Relaxed structures from a DFT study of these cases:
- bis(2,4-dimethylpentadienyl)ruthenium adsorbed on a full inhibitor layer of acetylacetone (enol) (bound by Hacac → C5H7O2* + ½ H2; 2.5 per nm²) on bare Ru(0001)
- the reaction Ru(dmpd)2 → C14H21Ru* + H* (by C-H scission; Ru(dmpd)2 = bis(2,4-dimethylpentadienyl)ruthenium) at a full inhibitor layer of acetylacetone (enol) (bound by Hacac → C5H7O2* + ½ H2; 2.5 per nm²) on bare Ru(0001)
- the reaction [C5H6O2]H* + Ru(dmpd)2 → [C5H6O2]Ru(dmpd)* + Hdmpd (Ru(dmpd)2 = bis(2,4-dimethylpentadienyl)ruthenium) at a full inhibitor layer of acetylacetone (enol) (bound by Hacac → C5H7O2* + ½ H2; 2.5 per nm²) on bare Ru(0001)
- bis(2,4-dimethylpentadienyl)ruthenium adsorbed on a full inhibitor layer of acetylacetone (enol) (bound by Hacac → C5H7O2* + ½ H2; 2.5 per nm²), less one molecule per cell, on bare Ru(0001)
- the reaction Ru(dmpd)2 → C14H21Ru* + H* (by C-H scission; Ru(dmpd)2 = bis(2,4-dimethylpentadienyl)ruthenium) at a full inhibitor layer of acetylacetone (enol) (bound by Hacac → C5H7O2* + ½ H2; 2.5 per nm²), less one molecule per cell, on bare Ru(0001)
- the reaction [C5H6O2]H* + Ru(dmpd)2 → [C5H6O2]Ru(dmpd)* + Hdmpd (Ru(dmpd)2 = bis(2,4-dimethylpentadienyl)ruthenium) at a full inhibitor layer of acetylacetone (enol) (bound by Hacac → C5H7O2* + ½ H2; 2.5 per nm²), less one molecule per cell, on bare Ru(0001)

They can include metastable forms and reference structures, such as a clean host or a free molecule. Learned potentials proposed many of the starting structures, and made any amorphous part.

A slab (C34H50O8Ru101), relaxed in r2SCAN+rVV10 with the first 50 atoms held:
193
Lattice="13.485 0 0 -6.7425 11.6784 0 0 0 30" pbc="T T F"
Ru 0 1.557 6
Ru 2.697 1.557 6
Ru 5.394 1.557 6
Ru 8.091 1.557 6
Ru 10.788 1.557 6
Ru -1.349 3.893 6
Ru 1.348 3.893 6
Ru 4.045 3.893 6
Ru 6.742 3.893 6
Ru 9.439 3.893 6
Ru -2.697 6.229 6
Ru 0 6.229 6
Ru 2.697 6.229 6
Ru 5.394 6.229 6
Ru 8.091 6.229 6
Ru -4.046 8.564 6
Ru -1.349 8.564 6
Ru 1.348 8.564 6
Ru 4.045 8.564 6
Ru 6.742 8.564 6
Ru -5.394 10.9 6
Ru -2.697 10.9 6
Ru 0 10.9 6
Ru 2.697 10.9 6
Ru 5.394 10.9 6
Ru 1.348 0.779 8.126
Ru 4.045 0.779 8.126
Ru 6.742 0.779 8.126
Ru 9.439 0.779 8.126
Ru 12.136 0.779 8.126
Ru 0 3.114 8.126
Ru 2.697 3.114 8.126
Ru 5.394 3.114 8.126
Ru 8.091 3.114 8.126
Ru 10.788 3.114 8.126
Ru -1.349 5.45 8.126
Ru 1.348 5.45 8.126
Ru 4.045 5.45 8.126
Ru 6.742 5.45 8.126
Ru 9.439 5.45 8.126
Ru -2.697 7.786 8.126
Ru 0 7.786 8.126
Ru 2.697 7.786 8.126
Ru 5.394 7.786 8.126
Ru 8.091 7.786 8.126
Ru -4.046 10.121 8.126
Ru -1.349 10.121 8.126
Ru 1.348 10.121 8.126
Ru 4.045 10.121 8.126
Ru 6.742 10.121 8.126
Ru 5.396 1.559 10.246
Ru 1.353 3.895 10.237
Ru 4.039 3.888 10.242
Ru 6.744 3.887 10.243
Ru 9.444 3.897 10.245
Ru 2.707 6.223 10.238
Ru 5.393 6.225 10.237
Ru -4.056 8.551 10.243
Ru -1.343 8.567 10.249
Ru 1.349 8.574 10.245
Ru -2.703 10.896 10.209
Ru 0.007 10.91 10.247
Ru 2.705 10.909 10.24
Ru 5.39 10.903 10.246
Ru 2.692 1.548 10.256
Ru 0.001 1.55 10.251
Ru 8.099 1.553 10.254
Ru 10.786 1.563 10.261
Ru -1.346 3.9 10.252
Ru -2.694 6.224 10.262
Ru 0.004 6.222 10.255
Ru 8.101 6.22 10.264
Ru 4.052 8.558 10.264
Ru 6.742 8.587 10.297
Ru -5.421 10.897 10.271
Ru 4.047 0.776 12.334
Ru 6.721 0.777 12.301
Ru 12.168 0.824 12.307
Ru -0.005 3.104 12.273
Ru 2.697 3.105 12.264
Ru 5.378 3.094 12.256
Ru 8.079 3.122 12.304
Ru 10.837 3.129 12.292
Ru -1.338 5.43 12.284
Ru 6.737 5.417 12.259
Ru 8.1 7.746 12.304
Ru -2.664 7.799 12.304
Ru -0.014 7.794 12.258
Ru 2.68 7.807 12.296
Ru 5.392 7.76 12.318
Ru -4.038 10.117 12.265
Ru -1.363 10.134 12.267
Ru 1.336 10.1 12.323
Ru 4.036 10.101 12.302
Ru 1.359 0.803 12.353
Ru 9.481 0.82 12.412
Ru 4.079 5.363 12.412
Ru 1.297 5.46 12.353
Ru 9.451 5.492 12.363
Ru 6.734 10.096 12.509
H 5.335 10.964 13.299
C -2.955 11.097 14.048
H -3.752 10.294 14.176
C 8.982 6.405 14.309
H 8.298 7.308 14.279
O 6.87 0.639 14.419
O 1.97 0.944 14.39
C 9.378 1.932 14.434
H 6.842 4.945 14.447
C 4.819 5.764 14.399
C 2.34 6.241 14.432
O 2.608 7.546 14.386
C 3.273 0.694 14.539
O 8.215 2.725 14.484
C 3.465 5.331 14.499
C 1.005 5.765 14.528
O 5.092 7.151 14.465
O -2.66 7.882 14.459
C 1.097 10.13 14.501
H -2.037 10.755 14.543
C 1.218 11.547 14.458
C 9.247 0.523 14.553
H 7.466 2.027 14.559
H 10.748 3.617 14.56
H 4.171 7.568 14.565
C 6.928 9.827 14.704
H 0.271 6.518 14.796
H 0.131 9.761 14.838
H 3.269 4.339 14.881
H 8.476 5.65 14.905
C -3.268 6.835 14.927
H 6.95 8.75 14.862
H 1.939 9.576 14.902
H -5.577 10.254 14.913
H 3.342 11.638 14.948
H 11.428 2.034 15.043
H 0.857 4.79 14.982
C 5.904 4.947 15.022
C 10.532 2.65 15.051
H 5.589 3.903 15.095
H 1.785 2.18 15.415
C 4.007 1.459 15.518
H -1.504 8.076 15.527
H 0.232 0.581 15.639
C 5.898 10.424 15.611
H 5.042 1.193 15.685
H 6.142 5.336 16.021
C 12.846 0.086 16.055
O 2.134 2.766 16.149
H 10.268 2.887 16.09
C -2.719 6.171 16.061
H 5.002 8.543 16.062
C 4.885 9.603 16.222
C 3.422 2.403 16.3
O -1.01 7.771 16.348
H 3.854 9.922 16.284
H 10.266 5.294 16.447
C -1.623 6.658 16.726
H -4.159 10.532 16.667
H 8.015 8.548 16.889
H -1.035 2.855 17.126
C 12.218 0.718 17.177
H 4.019 4.199 17.28
H 3.518 11.404 17.3
C 4.099 3.116 17.414
H 5.148 2.837 17.484
H 0.429 2.005 17.603
C -0.656 1.995 17.693
H -0.002 5.676 17.658
C -4.187 10.748 17.736
C 11.099 0.14 17.841
C 7.593 8.861 17.841
Ru 6.042 10.419 17.84
H 2.53 0.153 17.866
C -1.014 6.008 17.912
H -1.597 5.152 18.241
H -3.25 10.374 18.164
H 3.602 2.877 18.359
C -5.363 10.068 18.38
H 7.309 8.041 18.485
H -0.931 2.15 18.738
H -0.921 6.729 18.726
H 10.814 0.619 18.775
C -5.981 10.707 19.499
H 5.841 8.291 19.557
C 5.435 9.291 19.585
H -5.539 11.646 19.824
H 4.395 9.321 19.896
C 6.221 10.405 20.027
H 12.742 0.735 20.83
H 4.532 11.417 20.891
C 5.618 11.402 20.981
H 5.852 11.104 22.008

A slab (C20H28O8Ru100), relaxed in r2SCAN+rVV10 with the first 50 atoms held:
156
Lattice="13.485 0 0 -6.7425 11.6784 0 0 0 27.5" pbc="T T F"
Ru 0 1.557 6
Ru 2.697 1.557 6
Ru 5.394 1.557 6
Ru 8.091 1.557 6
Ru 10.788 1.557 6
Ru -1.349 3.893 6
Ru 1.348 3.893 6
Ru 4.045 3.893 6
Ru 6.742 3.893 6
Ru 9.439 3.893 6
Ru -2.697 6.229 6
Ru 0 6.229 6
Ru 2.697 6.229 6
Ru 5.394 6.229 6
Ru 8.091 6.229 6
Ru -4.046 8.564 6
Ru -1.349 8.564 6
Ru 1.348 8.564 6
Ru 4.045 8.564 6
Ru 6.742 8.564 6
Ru -5.394 10.9 6
Ru -2.697 10.9 6
Ru 0 10.9 6
Ru 2.697 10.9 6
Ru 5.394 10.9 6
Ru 1.348 0.779 8.126
Ru 4.045 0.779 8.126
Ru 6.742 0.779 8.126
Ru 9.439 0.779 8.126
Ru 12.136 0.779 8.126
Ru 0 3.114 8.126
Ru 2.697 3.114 8.126
Ru 5.394 3.114 8.126
Ru 8.091 3.114 8.126
Ru 10.788 3.114 8.126
Ru -1.349 5.45 8.126
Ru 1.348 5.45 8.126
Ru 4.045 5.45 8.126
Ru 6.742 5.45 8.126
Ru 9.439 5.45 8.126
Ru -2.697 7.786 8.126
Ru 0 7.786 8.126
Ru 2.697 7.786 8.126
Ru 5.394 7.786 8.126
Ru 8.091 7.786 8.126
Ru -4.046 10.121 8.126
Ru -1.349 10.121 8.126
Ru 1.348 10.121 8.126
Ru 4.045 10.121 8.126
Ru 6.742 10.121 8.126
Ru 1.35 3.893 10.238
Ru 4.04 3.894 10.246
Ru 6.744 3.887 10.248
Ru 2.709 6.225 10.245
Ru 5.393 6.227 10.234
Ru -1.349 8.57 10.247
Ru 1.352 8.576 10.249
Ru -2.709 10.905 10.22
Ru 0.011 10.919 10.248
Ru 2.71 10.909 10.233
Ru -0.007 1.559 10.256
Ru 2.687 1.554 10.254
Ru 5.389 1.561 10.252
Ru 8.101 1.552 10.264
Ru 10.782 1.558 10.257
Ru -1.349 3.9 10.258
Ru 9.442 3.894 10.25
Ru -2.697 6.227 10.264
Ru 0.004 6.223 10.254
Ru 8.096 6.223 10.258
Ru -4.056 8.554 10.251
Ru 4.047 8.556 10.279
Ru 6.742 8.572 10.277
Ru -5.408 10.899 10.252
Ru 5.388 10.904 10.257
Ru 1.321 0.791 12.344
Ru 4.016 0.768 12.338
Ru 6.706 0.788 12.307
Ru 12.152 0.76 12.293
Ru -0.01 3.115 12.277
Ru 2.705 3.109 12.269
Ru 5.371 3.097 12.263
Ru 8.086 3.118 12.317
Ru 10.831 3.131 12.29
Ru -1.344 5.432 12.287
Ru 6.732 5.421 12.266
Ru -2.667 7.807 12.303
Ru -0.017 7.793 12.255
Ru 2.677 7.81 12.307
Ru 5.404 7.792 12.333
Ru 8.098 7.75 12.323
Ru -4.058 10.131 12.291
Ru -1.36 10.137 12.254
Ru 1.313 10.105 12.323
Ru 4.087 10.133 12.295
Ru 6.703 10.135 12.298
Ru 4.083 5.379 12.432
Ru 1.296 5.459 12.35
Ru 9.447 5.494 12.36
Ru 9.497 0.82 12.469
C -3.129 11.152 14.119
H -3.898 10.3 14.19
C 8.912 6.496 14.262
H 8.271 7.444 14.258
O 6.813 0.657 14.423
O 1.714 0.871 14.442
C 4.815 5.808 14.435
C 2.329 6.264 14.44
O 2.586 7.571 14.396
C 9.408 1.818 14.455
O 8.282 2.685 14.508
H 6.809 4.907 14.484
C 3.461 5.366 14.515
C 0.999 5.775 14.518
O 5.097 7.196 14.536
O -2.665 7.888 14.459
C 0.924 10.1 14.479
C 1.119 11.512 14.461
C 9.184 0.414 14.578
H 7.499 2.04 14.585
H 4.185 7.614 14.619
H -2.212 10.841 14.626
C 2.991 0.655 14.677
H 10.893 3.398 14.658
H 8.371 5.761 14.849
H 0.256 6.52 14.781
H -0.078 9.787 14.771
H 3.272 4.365 14.886
C -3.307 6.833 14.869
H 1.71 9.489 14.908
H 0.856 4.799 14.973
H 3.226 11.473 15
H 11.447 1.776 15.126
C 10.589 2.449 15.13
C 5.877 4.961 15.065
H 5.521 3.931 15.15
H 1.415 2.092 15.454
H -1.513 7.989 15.555
C 3.66 1.464 15.657
H 4.704 1.257 15.857
C -2.765 6.072 15.947
H 6.13 5.351 16.058
O 1.717 2.713 16.182
H 10.317 2.687 16.168
H 10.209 5.173 16.257
C 3.007 2.416 16.383
O -1.03 7.619 16.354
C -1.657 6.483 16.639
H 3.523 4.277 17.28
C 3.635 3.206 17.474
H -0.038 5.414 17.472
H 4.691 2.967 17.576
C -1.047 5.724 17.758
H -1.633 4.842 18.006
H 3.129 2.999 18.42
H -0.952 6.364 18.637

A slab (C34H50O8Ru101), relaxed in r2SCAN+rVV10 with the first 50 atoms held:
193
Lattice="13.485 0 0 -6.7425 11.6784 0 0 0 30" pbc="T T F"
Ru 0 1.557 6
Ru 2.697 1.557 6
Ru 5.394 1.557 6
Ru 8.091 1.557 6
Ru 10.788 1.557 6
Ru -1.349 3.893 6
Ru 1.348 3.893 6
Ru 4.045 3.893 6
Ru 6.742 3.893 6
Ru 9.439 3.893 6
Ru -2.697 6.229 6
Ru 0 6.229 6
Ru 2.697 6.229 6
Ru 5.394 6.229 6
Ru 8.091 6.229 6
Ru -4.046 8.564 6
Ru -1.349 8.564 6
Ru 1.348 8.564 6
Ru 4.045 8.564 6
Ru 6.742 8.564 6
Ru -5.394 10.9 6
Ru -2.697 10.9 6
Ru 0 10.9 6
Ru 2.697 10.9 6
Ru 5.394 10.9 6
Ru 1.348 0.779 8.126
Ru 4.045 0.779 8.126
Ru 6.742 0.779 8.126
Ru 9.439 0.779 8.126
Ru 12.136 0.779 8.126
Ru 0 3.114 8.126
Ru 2.697 3.114 8.126
Ru 5.394 3.114 8.126
Ru 8.091 3.114 8.126
Ru 10.788 3.114 8.126
Ru -1.349 5.45 8.126
Ru 1.348 5.45 8.126
Ru 4.045 5.45 8.126
Ru 6.742 5.45 8.126
Ru 9.439 5.45 8.126
Ru -2.697 7.786 8.126
Ru 0 7.786 8.126
Ru 2.697 7.786 8.126
Ru 5.394 7.786 8.126
Ru 8.091 7.786 8.126
Ru -4.046 10.121 8.126
Ru -1.349 10.121 8.126
Ru 1.348 10.121 8.126
Ru 4.045 10.121 8.126
Ru 6.742 10.121 8.126
Ru -1.346 3.89 10.242
Ru 1.355 3.895 10.241
Ru 4.038 3.892 10.239
Ru 6.743 3.898 10.246
Ru 9.437 3.894 10.248
Ru -2.708 6.229 10.248
Ru 2.709 6.222 10.245
Ru 5.398 6.224 10.237
Ru 1.349 8.567 10.238
Ru 0.002 10.921 10.236
Ru 2.708 10.908 10.231
Ru 0.005 1.551 10.266
Ru 2.688 1.552 10.257
Ru 5.399 1.56 10.252
Ru 8.101 1.552 10.259
Ru 10.792 1.559 10.259
Ru 0.009 6.218 10.254
Ru 8.086 6.241 10.251
Ru -4.055 8.552 10.263
Ru -1.354 8.57 10.251
Ru 4.043 8.555 10.268
Ru 6.744 8.566 10.285
Ru -5.4 10.904 10.266
Ru -2.707 10.909 10.264
Ru 5.392 10.904 10.253
Ru -0.015 7.784 12.248
Ru 4.042 0.815 12.317
Ru 6.746 0.821 12.326
Ru 12.141 0.793 12.294
Ru -0.019 3.108 12.278
Ru 2.695 3.127 12.269
Ru 5.417 3.123 12.266
Ru 8.093 3.129 12.279
Ru 10.81 3.104 12.279
Ru -1.336 5.414 12.269
Ru 6.755 5.405 12.279
Ru 9.469 5.405 12.349
Ru -2.654 7.766 12.296
Ru 2.667 7.819 12.292
Ru 5.374 7.772 12.333
Ru -4.032 10.106 12.298
Ru -1.341 10.134 12.268
Ru 1.297 10.108 12.286
Ru 4.064 10.119 12.276
Ru 6.687 10.142 12.306
Ru 1.344 0.792 12.36
Ru 9.482 0.772 12.369
Ru 1.297 5.467 12.371
Ru 4.098 5.377 12.454
Ru 8.056 7.826 12.453
O 6.97 0.776 14.402
C 2.242 6.319 14.434
O -2.75 7.622 14.417
O 2.528 7.625 14.394
C 0.752 10.134 14.376
C 1.145 11.521 14.406
C 9.303 0.215 14.532
C 3.952 0.81 14.494
O 1.567 0.989 14.531
C 3.363 5.404 14.509
C 9.803 5.426 14.512
C 4.727 5.834 14.452
C 0.895 5.875 14.519
C -3.837 6.845 14.47
O 5.001 7.233 14.535
C 8.203 8.9 14.45
H -3.365 8.994 14.54
O -4.115 9.69 14.466
H 3.248 11.034 14.478
C 8.354 7.49 14.587
H 4.072 7.639 14.588
H -0.314 9.995 14.607
H 6.794 10.554 14.551
H -2.787 11.398 14.557
H -2.69 5.083 14.8
H 6.754 5.096 14.755
H 0.155 6.64 14.759
H 3.163 4.417 14.909
H 8.989 4.843 14.93
H 0.695 4.9 14.95
H 1.394 9.398 14.852
H 11.801 0.657 14.981
H 4.839 1.232 14.956
C 2.724 1.348 14.998
H 7.539 6.937 15.034
C 7.072 9.635 15.099
H 5.479 3.98 15.205
C 5.751 5.039 15.199
H 6.2 8.996 15.206
H 11.476 2.353 15.32
H 0.584 1.915 15.356
C 9.779 1.11 15.55
C 11.25 1.333 15.644
C 2.751 2.311 16.062
O 0.418 2.601 16.085
H 7.408 9.986 16.084
H 5.814 5.413 16.23
O 8.998 1.636 16.391
H 3.709 2.581 16.485
C 1.622 2.897 16.558
H 11.589 1.235 16.675
H 6.117 1.075 16.789
H 1.558 11.018 16.792
H 8.774 4.843 16.925
H 7.171 4.003 17.09
H 10.573 4.585 17.06
H 1.148 4.831 17.285
H -1.625 3.382 17.484
C 8.133 4.225 17.537
H 0.285 10.097 17.534
C 1.617 3.911 17.643
C 5.961 0.781 17.837
C 10.908 3.829 17.758
C 1.097 10.795 17.757
H -1.51 11.644 17.813
H 2.628 4.133 17.98
H 10.143 0.01 18.071
Ru 9.28 2.538 18.279
C 7.272 0.34 18.381
H 5.542 1.627 18.384
H 1.83 10.301 18.391
H 1.024 3.553 18.489
C 10.298 0.693 18.894
C 8.156 4.299 18.95
H 6.084 3.788 19.192
C 10.671 3.94 19.157
H 11.316 0.714 19.272
C 7.872 1.028 19.41
C 9.377 4.226 19.681
C 6.871 4.318 19.73
C 9.265 1.009 19.815
H -1.106 2.809 19.809
H 6.541 5.355 19.841
H 7.228 1.677 19.999
C -1.691 3.676 20.121
H -1.019 4.538 20.118
H 6.97 3.889 20.729
H 9.284 4.186 20.764
H 11.448 3.524 21.143
C 9.566 1.257 21.266
H 10.598 1.568 21.417
H 8.898 2.001 21.706
H 9.421 0.324 21.821

A slab (C27H38O8Ru101), relaxed in r2SCAN+rVV10 with the first 50 atoms held:
174
Lattice="13.485 0 0 -6.7425 11.6784 0 0 0 30" pbc="T T F"
Ru 0 1.557 6
Ru 2.697 1.557 6
Ru 5.394 1.557 6
Ru 8.091 1.557 6
Ru 10.788 1.557 6
Ru -1.349 3.893 6
Ru 1.348 3.893 6
Ru 4.045 3.893 6
Ru 6.742 3.893 6
Ru 9.439 3.893 6
Ru -2.697 6.229 6
Ru 0 6.229 6
Ru 2.697 6.229 6
Ru 5.394 6.229 6
Ru 8.091 6.229 6
Ru -4.046 8.564 6
Ru -1.349 8.564 6
Ru 1.348 8.564 6
Ru 4.045 8.564 6
Ru 6.742 8.564 6
Ru -5.394 10.9 6
Ru -2.697 10.9 6
Ru 0 10.9 6
Ru 2.697 10.9 6
Ru 5.394 10.9 6
Ru 1.348 0.779 8.126
Ru 4.045 0.779 8.126
Ru 6.742 0.779 8.126
Ru 9.439 0.779 8.126
Ru 12.136 0.779 8.126
Ru 0 3.114 8.126
Ru 2.697 3.114 8.126
Ru 5.394 3.114 8.126
Ru 8.091 3.114 8.126
Ru 10.788 3.114 8.126
Ru -1.349 5.45 8.126
Ru 1.348 5.45 8.126
Ru 4.045 5.45 8.126
Ru 6.742 5.45 8.126
Ru 9.439 5.45 8.126
Ru -2.697 7.786 8.126
Ru 0 7.786 8.126
Ru 2.697 7.786 8.126
Ru 5.394 7.786 8.126
Ru 8.091 7.786 8.126
Ru -4.046 10.121 8.126
Ru -1.349 10.121 8.126
Ru 1.348 10.121 8.126
Ru 4.045 10.121 8.126
Ru 6.742 10.121 8.126
Ru 0 1.555 10.248
Ru 2.681 1.557 10.236
Ru 5.398 1.561 10.241
Ru 1.354 3.894 10.243
Ru 4.033 3.895 10.25
Ru 2.707 6.219 10.246
Ru 5.396 6.231 10.232
Ru -1.347 8.567 10.249
Ru 1.352 8.57 10.244
Ru -2.698 10.89 10.239
Ru 0.009 10.911 10.238
Ru 2.711 10.908 10.231
Ru 5.385 10.9 10.247
Ru 8.097 1.56 10.268
Ru 10.788 1.554 10.254
Ru -1.343 3.892 10.254
Ru 6.753 3.887 10.26
Ru 9.435 3.895 10.269
Ru -2.708 6.226 10.253
Ru 0.01 6.217 10.261
Ru 8.097 6.24 10.265
Ru -4.05 8.553 10.258
Ru 4.043 8.56 10.264
Ru 6.749 8.564 10.273
Ru -5.401 10.9 10.256
Ru 1.308 0.772 12.318
Ru 4.034 0.787 12.278
Ru 6.699 0.779 12.298
Ru 12.145 0.767 12.278
Ru 2.723 3.04 12.338
Ru -0.012 3.104 12.275
Ru 5.411 3.106 12.253
Ru 10.846 3.1 12.289
Ru -1.327 5.431 12.273
Ru 6.751 5.432 12.279
Ru -2.643 7.779 12.3
Ru -0.005 7.782 12.255
Ru 2.68 7.805 12.298
Ru 5.383 7.789 12.309
Ru -4.019 10.119 12.289
Ru -1.35 10.128 12.254
Ru 1.317 10.098 12.311
Ru 4.072 10.132 12.28
Ru 6.684 10.136 12.297
Ru 9.485 0.795 12.414
Ru 8.079 3.091 12.367
Ru 4.074 5.397 12.419
Ru 9.485 5.428 12.354
Ru 1.315 5.455 12.361
Ru 8.078 7.829 12.424
H 3.96 0.863 14.137
C 3.52 1.942 14.171
H 7.006 5.106 14.229
O 6.736 0.549 14.389
O 1.417 0.895 14.442
C 4.907 5.902 14.353
O 2.638 7.569 14.412
O -2.738 7.746 14.422
C 0.953 10.037 14.45
C 1.101 11.452 14.382
C 9.137 0.406 14.526
C 9.331 1.817 14.485
O 8.271 2.685 14.505
C 3.582 5.394 14.52
C 9.815 5.559 14.519
C 2.416 6.253 14.462
C -3.827 6.977 14.471
O 5.104 7.301 14.481
C 8.229 9.035 14.452
H -3.342 9.121 14.541
O -4.096 9.818 14.46
H 6.673 10.585 14.467
H 11.012 3.219 14.559
C 1.091 5.746 14.552
H 4.141 7.65 14.569
C 8.371 7.628 14.575
H 4.261 2.515 14.74
H -0.034 9.681 14.744
H -2.67 5.265 14.832
H 0.333 6.471 14.841
C 2.255 1.805 14.85
H 3.447 4.397 14.909
C 6.084 5.135 14.864
H 1.772 9.465 14.871
H 3.191 11.472 14.938
H 5.801 4.086 15.026
H 0.966 4.755 14.978
H 9.028 4.97 14.983
H 7.549 7.088 15.02
C 10.571 2.376 15.116
C 7.069 9.746 15.072
H 11.342 1.617 15.223
H 6.258 9.052 15.272
H 0.284 0.985 15.529
H 6.432 5.558 15.81
Ru 6.786 2.08 15.894
H -1.509 10.828 15.888
C 1.916 2.552 16.022
H 7.411 10.21 16.005
H 10.303 2.772 16.105
O -0.097 1.378 16.376
H 2.592 3.314 16.383
H 3.886 0.009 16.642
C 0.765 2.326 16.725
H 0.878 11.282 16.74
C -1.851 11.299 16.812
H 4.474 4.536 17.068
C 7.272 0.527 17.194
C 5.847 0.7 17.23
H 7.906 4.263 17.294
C 5.352 1.984 17.537
H 4.274 2.113 17.464
C 7.525 3.259 17.484
C 6.108 3.194 17.639
H -1.902 10.521 17.579
H -0.568 3.636 17.719
C 5.277 4.444 17.803
H 5.885 5.346 17.771
C 0.362 3.099 17.926
H 7.879 0.838 18.038
H 8.218 2.658 18.059
H 1.127 3.816 18.213
H 0.161 2.422 18.76
H 4.809 4.407 18.792

A slab (C29H43O6Ru101), relaxed in r2SCAN+rVV10 with the first 50 atoms held:
179
Lattice="13.485 0 0 -6.7425 11.6784 0 0 0 27.5" pbc="T T F"
Ru 0 1.557 6
Ru 2.697 1.557 6
Ru 5.394 1.557 6
Ru 8.091 1.557 6
Ru 10.788 1.557 6
Ru -1.349 3.893 6
Ru 1.348 3.893 6
Ru 4.045 3.893 6
Ru 6.742 3.893 6
Ru 9.439 3.893 6
Ru -2.697 6.229 6
Ru 0 6.229 6
Ru 2.697 6.229 6
Ru 5.394 6.229 6
Ru 8.091 6.229 6
Ru -4.046 8.564 6
Ru -1.349 8.564 6
Ru 1.348 8.564 6
Ru 4.045 8.564 6
Ru 6.742 8.564 6
Ru -5.394 10.9 6
Ru -2.697 10.9 6
Ru 0 10.9 6
Ru 2.697 10.9 6
Ru 5.394 10.9 6
Ru 1.348 0.779 8.126
Ru 4.045 0.779 8.126
Ru 6.742 0.779 8.126
Ru 9.439 0.779 8.126
Ru 12.136 0.779 8.126
Ru 0 3.114 8.126
Ru 2.697 3.114 8.126
Ru 5.394 3.114 8.126
Ru 8.091 3.114 8.126
Ru 10.788 3.114 8.126
Ru -1.349 5.45 8.126
Ru 1.348 5.45 8.126
Ru 4.045 5.45 8.126
Ru 6.742 5.45 8.126
Ru 9.439 5.45 8.126
Ru -2.697 7.786 8.126
Ru 0 7.786 8.126
Ru 2.697 7.786 8.126
Ru 5.394 7.786 8.126
Ru 8.091 7.786 8.126
Ru -4.046 10.121 8.126
Ru -1.349 10.121 8.126
Ru 1.348 10.121 8.126
Ru 4.045 10.121 8.126
Ru 6.742 10.121 8.126
Ru 2.692 1.553 10.248
Ru -1.343 3.893 10.248
Ru 1.355 3.896 10.245
Ru 4.044 3.895 10.241
Ru 2.707 6.22 10.246
Ru 5.398 6.225 10.237
Ru -1.355 8.57 10.249
Ru 1.35 8.573 10.247
Ru 0.011 10.913 10.243
Ru 2.713 10.905 10.226
Ru 0.003 1.554 10.253
Ru 5.391 1.561 10.25
Ru 8.099 1.551 10.261
Ru 10.786 1.553 10.251
Ru 6.747 3.894 10.253
Ru 9.44 3.899 10.256
Ru -2.71 6.23 10.252
Ru 0.008 6.218 10.258
Ru 8.091 6.241 10.26
Ru -4.053 8.56 10.259
Ru 4.043 8.558 10.272
Ru 6.744 8.566 10.275
Ru -5.399 10.9 10.25
Ru -2.705 10.906 10.254
Ru 5.382 10.904 10.257
Ru 1.329 0.797 12.289
Ru 4.019 0.803 12.282
Ru 6.692 0.782 12.299
Ru 12.169 0.77 12.292
Ru 0.013 3.084 12.289
Ru 2.701 3.077 12.28
Ru 5.381 3.1 12.265
Ru 8.09 3.112 12.322
Ru 10.839 3.106 12.277
Ru -1.332 5.434 12.272
Ru 6.748 5.424 12.28
Ru -2.657 7.782 12.299
Ru -0.014 7.789 12.253
Ru 2.673 7.808 12.3
Ru 5.377 7.773 12.325
Ru -1.356 10.139 12.263
Ru 1.305 10.103 12.317
Ru 4.071 10.131 12.29
Ru -4.038 10.153 12.318
Ru 6.696 10.154 12.298
Ru 4.091 5.373 12.436
Ru 9.479 5.424 12.351
Ru 1.3 5.458 12.365
Ru 8.06 7.831 12.432
Ru 9.499 0.804 12.464
O 6.786 0.659 14.406
C 4.804 5.825 14.44
C 2.319 6.257 14.437
O 2.572 7.57 14.396
O -2.766 7.72 14.417
C 1.056 11.474 14.446
C 9.416 1.727 14.457
O 8.319 2.633 14.513
C 3.458 5.36 14.518
C 9.807 5.524 14.514
C 0.985 5.776 14.537
C -3.848 6.94 14.465
O 5.042 7.226 14.515
C 8.175 8.977 14.462
O -4.156 9.774 14.481
C 0.802 10.071 14.453
C 9.141 0.329 14.564
H 7.516 2.014 14.586
H 11.048 3.168 14.623
H 6.859 5.076 14.562
H 4.099 7.608 14.585
C 8.339 7.569 14.574
H -3.394 9.091 14.556
H 2.811 2.208 14.712
H -0.226 9.8 14.709
H 6.839 10.665 14.71
H -2.676 5.235 14.828
H 0.234 6.518 14.808
H 3.282 4.38 14.95
H 1.55 9.418 14.891
H 0.848 4.798 14.988
H 9.018 4.939 14.979
H 7.527 7.006 15.013
H 3.16 11.357 14.982
C 10.627 2.292 15.137
H 1.038 2.45 15.102
C 5.896 5.039 15.1
H 6.132 9.069 15.106
C 7.034 9.672 15.139
H 11.42 1.544 15.184
H 5.613 3.988 15.167
H 4.516 2.147 15.319
C 3.47 1.931 15.532
H -2.136 10.88 15.631
H 6.074 5.426 16.112
C 3.259 0.71 16.248
C 0.772 2.418 16.155
H 10.359 2.616 16.152
H 7.315 9.839 16.186
H -0.077 3.054 16.402
C -2.314 11.489 16.524
H 5.341 0.384 16.682
C 2.01 0.372 16.822
C 0.851 1.203 16.89
H 2.209 5.264 16.979
H 12.497 0.169 17.25
Ru 2.559 2.439 17.434
H -2.484 10.821 17.371
H -4.736 11.165 17.455
C 2.698 4.6 17.685
C -0.266 0.779 17.806
H 0.074 4.937 17.794
H 3.714 4.891 17.906
H -0.806 1.649 18.182
H 5.19 1.821 18.411
C 4.425 2.577 18.567
H 4.809 3.587 18.559
H 0.09 0.19 18.653
C 1.828 4.083 18.697
C 0.412 4.589 18.771
H -0.287 3.836 19.141
C 3.362 2.202 19.436
H 0.372 5.447 19.449
H 3.997 0.165 19.647
C 2.187 3.007 19.552
C 3.41 0.903 20.195
H 1.4 2.624 20.198
H 2.415 0.494 20.378
H 3.9 1.053 21.162
